Relaxed structures from a DFT study of La in place of Hf at the 180° domain wall on (110) in polar orthorhombic (Pca21) Hf0.5Zr0.5O2

They can include metastable forms and reference structures, such as a clean host or a free molecule. Learned potentials proposed many of the starting structures, and made any amorphous part.

The defect with the wall at one place (Hf35LaO144Zr36, charge -1), relaxed in r2SCAN+rVV10:
216
Lattice="10.1258 0 0 5.0629 7.2776 0 0.0004 -2.2373 32.5797" pbc="T T T"
O 2.241 2.005 0.04
O 7.303 2.005 0.041
Zr 7.69 3.936 0.715
Zr 12.753 3.936 0.714
Zr 2.446 0.147 0.832
Zr 7.509 0.147 0.832
O 4.607 2.9 1.025
O 9.67 2.9 1.025
O 6.334 5.623 1.014
O 11.397 5.623 1.014
O 8.873 5.656 1.117
O 13.936 5.656 1.117
O 3.789 0.58 2.441
O 8.851 0.581 2.441
O 7.027 3.27 2.515
O 12.09 3.269 2.514
O 1.245 0.605 2.625
O 6.308 0.605 2.625
Hf 5.07 6.092 2.737
Hf 10.133 6.092 2.738
Hf 5.1 2.312 2.89
Hf 10.162 2.312 2.89
O 4.474 4.252 3.392
O 9.538 4.252 3.393
O 6.965 5.75 3.739
O 12.029 5.75 3.738
Zr 2.562 0.457 4.314
Zr 7.625 0.457 4.314
Zr 7.64 3.971 4.44
Zr 12.702 3.97 4.438
O 3.842 2.122 4.61
O 8.905 2.124 4.611
O 9.479 6.657 4.641
O 14.542 6.657 4.641
O 6.362 2.245 4.698
O 11.424 2.246 4.697
O 1.886 -0.15 6.121
O 6.947 -0.148 6.12
O 3.856 4.312 6.098
O 8.917 4.315 6.102
O 6.368 4.424 6.208
O 11.431 4.427 6.208
Hf 5.104 2.591 6.36
Hf 10.168 2.592 6.362
Hf 5.107 6.103 6.488
Hf 10.168 6.103 6.49
O 4.437 0.771 6.973
O 9.5 0.774 6.971
O 6.955 2.273 7.39
O 12.022 2.272 7.381
Zr 7.641 4.244 7.938
Zr 12.707 4.246 7.932
Zr 2.582 0.483 8.068
Zr 7.644 0.484 8.068
O 8.918 5.921 8.207
O 13.978 5.924 8.195
O 4.43 3.153 8.273
O 9.49 3.159 8.276
O 6.368 6.038 8.305
O 11.43 6.045 8.308
O 3.871 0.815 9.726
O 8.931 0.816 9.72
O 12.009 3.649 9.722
O 6.965 3.651 9.746
O 1.325 0.939 9.817
O 6.389 0.944 9.834
Hf 5.126 6.381 9.992
Hf 10.19 6.387 9.992
Hf 5.128 2.615 10.107
Hf 10.183 2.605 10.108
O 4.453 4.567 10.564
O 9.534 4.571 10.603
O 6.996 6.071 10.985
O 12.058 6.089 10.988
Zr 2.59 0.739 11.573
Zr 7.677 0.75 11.577
Zr 7.666 4.273 11.69
Zr 12.695 4.272 11.662
O 3.873 2.436 11.816
O 8.94 2.439 11.82
O 4.455 -0.321 11.923
O 9.562 -0.284 11.908
O 6.412 2.537 11.931
O 11.459 2.514 11.908
O 13.965 4.708 13.223
O 1.918 0.124 13.39
O 6.97 0.165 13.399
O 8.928 4.577 13.375
O 6.403 4.72 13.39
O 11.428 4.731 13.357
Hf 5.123 2.921 13.557
Hf 10.245 2.868 13.6
Hf 0.068 -0.91 13.769
Hf 5.139 -0.88 13.764
O 4.505 1.12 14.308
O 9.542 1.09 14.264
O 12.161 2.572 14.542
O 6.958 2.594 14.755
Zr 12.726 4.527 15.147
Zr 7.744 4.519 15.184
Zr 7.628 0.719 15.348
Zr 2.558 0.757 15.334
O 4.572 3.806 15.274
O 3.862 -1.034 15.442
O 8.909 -1 15.471
O 9.82 3.581 15.487
O 6.36 -1.064 15.575
O 1.33 -1.036 15.615
O 11.338 1.213 16.942
O 6.397 0.944 17.015
O 12.646 3.817 17.015
O 3.726 1.076 17.077
O 8.851 1.232 17.109
O 7.852 3.826 17.08
La 5.143 2.931 17.226
Hf 5.023 -0.628 17.271
Hf 10.128 -0.558 17.272
Hf 10.076 2.921 17.4
O 10.493 4.848 18.02
O 5.665 5.018 18.062
O 8.239 -0.958 18.247
O 3.131 -0.916 18.308
Zr 7.583 1.045 18.843
Zr 2.502 1.082 18.828
Zr 7.561 4.582 19.008
Zr 12.571 4.554 18.961
O 5.691 -0.012 19.192
O 10.726 0.1 19.187
O 11.349 2.728 19.192
O 8.877 2.828 19.19
O 3.738 2.865 19.241
O 6.388 2.706 19.349
O 11.36 4.926 20.647
O 3.169 0.45 20.657
O 8.226 0.426 20.667
O 6.298 4.971 20.673
O 8.851 5.016 20.774
O 13.912 5.027 20.757
Hf 5.043 3.204 20.867
Hf 10.109 3.191 20.88
Hf 5.034 -0.562 21.022
Hf 10.104 -0.561 21.011
O 5.654 1.365 21.586
O 10.752 1.379 21.563
O 3.185 2.883 21.949
O 8.259 2.874 21.93
Zr 12.65 4.849 22.46
Zr 7.575 4.851 22.472
Zr 2.518 1.093 22.582
Zr 7.566 1.093 22.582
O 6.301 -0.761 22.754
O 1.238 -0.749 22.761
O 5.74 3.759 22.818
O 10.797 3.768 22.818
O 3.78 -0.636 22.866
O 8.85 -0.628 22.86
O 6.329 1.42 24.282
O 11.392 1.427 24.28
O 8.286 4.246 24.293
O 13.355 4.256 24.29
O 3.812 1.543 24.378
O 8.872 1.544 24.374
Hf 5.066 -0.29 24.5
Hf 10.13 -0.286 24.498
Hf 5.069 3.221 24.638
Hf 10.134 3.22 24.638
O 5.742 5.177 25.143
O 10.802 5.176 25.147
O 3.227 -0.599 25.562
O 8.29 -0.597 25.562
Zr 2.547 1.36 26.091
Zr 7.61 1.36 26.091
Zr 7.612 4.877 26.203
Zr 12.675 4.879 26.202
O 5.761 0.281 26.446
O 10.824 0.283 26.445
O 6.33 3.039 26.367
O 11.395 3.04 26.368
O 3.813 3.147 26.48
O 8.877 3.145 26.481
O 3.254 0.754 27.93
O 8.317 0.753 27.931
O 6.35 5.214 27.883
O 11.414 5.215 27.884
O 8.901 5.341 27.961
O 13.963 5.341 27.961
Hf 5.084 3.501 28.126
Hf 10.147 3.501 28.126
Hf 5.101 -0.272 28.266
Hf 10.164 -0.272 28.265
O 5.745 1.7 28.793
O 10.808 1.7 28.793
O 8.263 3.198 29.139
O 13.325 3.198 29.139
Zr 7.633 5.148 29.683
Zr 12.696 5.149 29.683
Zr 2.601 1.376 29.831
Zr 7.664 1.376 29.831
O 1.343 -0.419 29.948
O 6.406 -0.419 29.949
O 3.892 -0.402 30.148
O 8.955 -0.402 30.148
O 5.681 4.15 30.052
O 10.744 4.15 30.052
O 3.874 1.806 31.46
O 8.937 1.805 31.461
O 8.124 4.503 31.54
O 13.187 4.503 31.54
O 6.383 1.85 31.566
O 11.446 1.85 31.566
Hf 5.233 0.046 31.732
Hf 10.296 0.046 31.732
Hf 5.037 3.527 31.863
Hf 10.1 3.527 31.863
O 0.339 -1.824 32.491
O 5.402 -1.824 32.491

The defect with the wall at one place (Hf35LaO144Zr36, charge -1), relaxed in r2SCAN+rVV10:
216
Lattice="10.1258 0 0 5.0629 7.2776 0 0.0004 -2.2373 32.5797" pbc="T T T"
O 2.263 2.009 0.039
O 7.326 2.009 0.04
Zr 7.712 3.937 0.718
Zr 12.775 3.937 0.717
Zr 2.46 0.148 0.83
Zr 7.522 0.148 0.83
O 4.625 2.899 1.022
O 9.688 2.899 1.022
O 6.35 5.624 1.014
O 11.413 5.624 1.014
O 8.89 5.66 1.112
O 13.953 5.66 1.112
O 3.793 0.581 2.442
O 8.856 0.581 2.442
O 7.031 3.268 2.513
O 12.094 3.268 2.513
O 1.25 0.605 2.627
O 6.313 0.605 2.627
Hf 5.074 6.091 2.738
Hf 10.137 6.091 2.739
Hf 5.1 2.311 2.891
Hf 10.163 2.311 2.892
O 4.471 4.251 3.391
O 9.534 4.251 3.391
O 6.962 5.749 3.741
O 12.025 5.749 3.74
Zr 2.556 0.455 4.318
Zr 7.62 0.455 4.319
Zr 7.629 3.968 4.441
Zr 12.692 3.968 4.44
O 3.833 2.122 4.609
O 8.896 2.123 4.61
O 9.469 6.653 4.64
O 14.532 6.653 4.639
O 6.352 2.246 4.701
O 11.414 2.246 4.701
O 1.86 -0.152 6.12
O 6.921 -0.151 6.119
O 3.833 4.309 6.102
O 8.896 4.312 6.104
O 6.346 4.422 6.212
O 11.41 4.424 6.213
Hf 5.081 2.587 6.361
Hf 10.144 2.588 6.363
Hf 5.081 6.099 6.491
Hf 10.142 6.099 6.493
O 4.406 0.768 6.973
O 9.468 0.77 6.97
O 6.924 2.269 7.394
O 11.989 2.268 7.39
Zr 7.609 4.238 7.946
Zr 12.675 4.238 7.943
Zr 2.544 0.479 8.071
Zr 7.606 0.479 8.069
O 8.881 5.918 8.204
O 13.942 5.92 8.195
O 4.393 3.146 8.273
O 9.454 3.151 8.276
O 6.333 6.039 8.311
O 11.395 6.04 8.314
O 3.819 0.811 9.727
O 8.881 0.81 9.717
O 6.906 3.647 9.745
O 11.959 3.643 9.734
O 1.274 0.934 9.832
O 6.336 0.936 9.839
Hf 5.071 6.374 9.99
Hf 10.133 6.378 9.99
Hf 5.072 2.608 10.114
Hf 10.129 2.6 10.117
O 4.381 4.561 10.565
O 9.459 4.562 10.592
O 6.918 6.058 11.008
O 11.977 6.071 11.014
Zr 2.528 0.735 11.584
Zr 7.608 0.745 11.585
Zr 7.6 4.266 11.697
Zr 12.639 4.267 11.678
O 3.805 2.43 11.819
O 8.871 2.43 11.817
O 4.379 -0.339 11.91
O 9.479 -0.303 11.897
O 6.338 2.546 11.936
O 11.387 2.531 11.936
O 13.911 4.684 13.25
O 1.839 0.129 13.387
O 6.893 0.172 13.39
O 8.867 4.57 13.355
O 6.32 4.709 13.45
O 11.366 4.72 13.434
Hf 5.038 2.91 13.577
Hf 10.139 2.869 13.622
Hf 5.06 -0.874 13.757
Hf 10.111 -0.897 13.759
O 4.377 1.086 14.245
O 9.433 1.072 14.219
O 11.962 2.551 14.642
O 6.816 2.571 14.761
Zr 7.634 4.525 15.2
Zr 12.612 4.531 15.179
Zr 2.527 0.742 15.344
O 4.28 3.59 15.333
Zr 7.604 0.749 15.357
O 8.883 6.183 15.437
O 8.853 -1.046 15.463
O 9.51 3.465 15.546
O 1.255 -0.981 15.598
O 6.314 -0.974 15.569
O 3.759 0.898 17.023
O 8.918 1.126 17.018
O 6.454 1.054 17.121
O 11.42 1.251 17.096
O 12.02 3.914 17.053
O 7.216 3.995 17.089
Hf 5.134 -0.654 17.307
Hf 10.16 -0.575 17.298
La 5.096 2.9 17.287
Hf 10.143 2.903 17.417
O 9.594 4.853 18.008
O 14.452 5.023 17.989
O 1.87 -0.922 18.342
O 6.954 -0.937 18.397
Zr 2.562 1.022 18.854
Zr 7.652 1.026 18.877
Zr 7.641 4.546 19.034
Zr 12.651 4.524 19.015
O 8.883 2.743 19.134
O 4.515 0.039 19.236
O 9.599 0.104 19.244
O 3.743 2.731 19.261
O 11.354 2.751 19.293
O 6.396 2.756 19.405
O 2.096 0.391 20.729
O 7.17 0.376 20.745
O 11.409 4.94 20.68
O 6.348 4.971 20.666
O 8.909 5.01 20.753
O 13.959 5.019 20.759
Hf 4.986 3.197 20.9
Hf 10.056 3.194 20.915
Hf 5.197 -0.587 21.035
Hf 10.248 -0.589 21.034
O 4.825 1.328 21.692
O 9.897 1.331 21.703
O 8.014 2.927 21.834
O 13.04 2.925 21.87
Zr 7.601 4.853 22.479
Zr 12.667 4.856 22.483
Zr 2.727 1.059 22.594
Zr 7.794 1.064 22.601
O 3.905 -0.744 22.788
O 8.967 -0.735 22.797
O 5.633 3.811 22.804
O 10.678 3.818 22.809
O 1.359 -0.702 22.89
O 6.424 -0.701 22.897
O 6.46 1.495 24.232
O 11.522 1.494 24.233
O 8.27 4.187 24.298
O 13.343 4.195 24.303
O 3.938 1.523 24.404
O 9 1.524 24.408
Hf 5.171 -0.267 24.502
Hf 10.235 -0.266 24.502
Hf 5.143 3.232 24.656
Hf 10.205 3.231 24.66
O 5.764 5.175 25.181
O 10.825 5.173 25.183
O 3.273 -0.601 25.52
O 8.338 -0.599 25.525
Zr 2.623 1.376 26.08
Zr 7.685 1.376 26.083
Zr 7.671 4.886 26.2
Zr 12.736 4.886 26.201
O 5.83 0.302 26.429
O 10.895 0.302 26.43
O 6.401 3.04 26.395
O 11.465 3.039 26.397
O 3.882 3.151 26.482
O 8.944 3.152 26.482
O 3.306 0.756 27.922
O 8.369 0.757 27.923
O 6.406 5.23 27.884
O 11.469 5.231 27.885
O 8.956 5.35 27.956
O 14.019 5.35 27.956
Hf 5.142 3.512 28.127
Hf 10.206 3.513 28.128
Hf 5.155 -0.262 28.258
Hf 10.219 -0.262 28.258
O 5.788 1.703 28.794
O 10.851 1.704 28.795
O 8.309 3.206 29.136
O 13.371 3.206 29.136
Zr 7.682 5.158 29.678
Zr 12.745 5.158 29.679
Zr 2.643 1.384 29.826
Zr 7.707 1.384 29.827
O 1.388 -0.413 29.947
O 6.451 -0.412 29.947
O 3.939 -0.395 30.139
O 9.001 -0.394 30.139
O 5.725 4.158 30.053
O 10.788 4.158 30.053
O 3.905 1.809 31.461
O 8.968 1.809 31.461
O 8.157 4.514 31.54
O 13.22 4.514 31.54
O 6.416 1.856 31.563
O 11.479 1.856 31.563
Hf 5.268 0.052 31.731
Hf 10.332 0.052 31.731
Hf 5.064 3.532 31.859
Hf 10.127 3.532 31.86
O 0.37 -1.82 32.489
O 5.432 -1.82 32.489
